Relaxed structures: Sc3PtZn3Si2

In Sc3PtZn3Si2, every Pt atom was replaced by Cu, Ag or Au. Each began in the structure of Sc3PtZn3Si2, and the atoms and the lattice relaxed within its symmetry.

Sc3PtZn3Si2 (P-62m), relaxed in BEEF-vdW (VASP):
{"group": "P-62m", "cell": {"a": 6.644, "c": 4.049}, "sites": [["Pt", "1a", 0, 0, 0], ["Sc", "3f", 0, 0.4188, 0], ["Si", "2d", "1/3", "2/3", 0.5], ["Zn", "3g", 0, 0.7481, 0.5]]}

Sc3PtZn3Si2 (P-62m), relaxed in LDA (GPAW):
{"group": "P-62m", "cell": {"a": 6.412, "c": 4.016}, "sites": [["Pt", "1a", 0, 0, 0], ["Sc", "3f", 0, 0.4199, 0], ["Si", "2d", "1/3", "2/3", 0.5], ["Zn", "3g", 0, 0.753, 0.5]]}

Sc3PtZn3Si2 (P-62m), relaxed in r2SCAN+SOC (our DFT code):
{"group": "P-62m", "cell": {"a": 6.559, "c": 4.056}, "sites": [["Pt", "1a", 0, 0, 0], ["Sc", "3f", 0, 0.4178, 0], ["Si", "2d", "1/3", "2/3", 0.5], ["Zn", "3g", 0, 0.7522, 0.5]]}

Sc3CuZn3Si2 (P-62m), relaxed in BEEF-vdW (VASP):
{"group": "P-62m", "cell": {"a": 6.51, "c": 4.062}, "sites": [["Cu", "1a", 0, 0, 0], ["Sc", "3f", 0, 0.4237, 0], ["Si", "2d", "1/3", "2/3", 0.5], ["Zn", "3g", 0, 0.7583, 0.5]]}

Sc3CuZn3Si2 (P-62m), relaxed in r2SCAN+SOC (our DFT code):
{"group": "P-62m", "cell": {"a": 6.439, "c": 4.048}, "sites": [["Cu", "1a", 0, 0, 0], ["Sc", "3f", 0, 0.4222, 0], ["Si", "2d", "1/3", "2/3", 0.5], ["Zn", "3g", 0, 0.7608, 0.5]]}

Sc3AgZn3Si2 (P-62m), relaxed in PBEsol (our DFT code):
{"group": "P-62m", "cell": {"a": 6.465, "c": 4.11}, "sites": [["Ag", "1a", 0, 0, 0], ["Sc", "3f", 0, 0.4344, 0], ["Si", "2d", "1/3", "2/3", 0.5], ["Zn", "3g", 0, 0.7525, 0.5]]}

Sc3AgZn3Si2 (P-62m), relaxed in BEEF-vdW (VASP):
{"group": "P-62m", "cell": {"a": 6.591, "c": 4.156}, "sites": [["Ag", "1a", 0, 0, 0], ["Sc", "3f", 0, 0.4356, 0], ["Si", "2d", "1/3", "2/3", 0.5], ["Zn", "3g", 0, 0.7493, 0.5]]}

Sc3AgZn3Si2 (P-62m), relaxed in r2SCAN+SOC (our DFT code):
{"group": "P-62m", "cell": {"a": 6.52, "c": 4.136}, "sites": [["Ag", "1a", 0, 0, 0], ["Sc", "3f", 0, 0.4342, 0], ["Si", "2d", "1/3", "2/3", 0.5], ["Zn", "3g", 0, 0.7519, 0.5]]}

Sc3AuZn3Si2 (P-62m), relaxed in PBEsol (our DFT code):
{"group": "P-62m", "cell": {"a": 6.484, "c": 4.094}, "sites": [["Au", "1a", 0, 0, 0], ["Sc", "3f", 0, 0.4303, 0], ["Si", "2d", "1/3", "2/3", 0.5], ["Zn", "3g", 0, 0.7505, 0.5]]}

Sc3AuZn3Si2 (P-62m), relaxed in BEEF-vdW (VASP):
{"group": "P-62m", "cell": {"a": 6.607, "c": 4.137}, "sites": [["Au", "1a", 0, 0, 0], ["Sc", "3f", 0, 0.4309, 0], ["Si", "2d", "1/3", "2/3", 0.5], ["Zn", "3g", 0, 0.7471, 0.5]]}

Sc3AuZn3Si2 (P-62m), relaxed in LDA (GPAW):
{"group": "P-62m", "cell": {"a": 6.417, "c": 4.051}, "sites": [["Au", "1a", 0, 0, 0], ["Sc", "3f", 0, 0.4304, 0], ["Si", "2d", "1/3", "2/3", 0.5], ["Zn", "3g", 0, 0.7497, 0.5]]}

Sc3AuZn3Si2 (P-62m), relaxed in r2SCAN+SOC (our DFT code):
{"group": "P-62m", "cell": {"a": 6.536, "c": 4.115}, "sites": [["Au", "1a", 0, 0, 0], ["Sc", "3f", 0, 0.4293, 0], ["Si", "2d", "1/3", "2/3", 0.5], ["Zn", "3g", 0, 0.7504, 0.5]]}
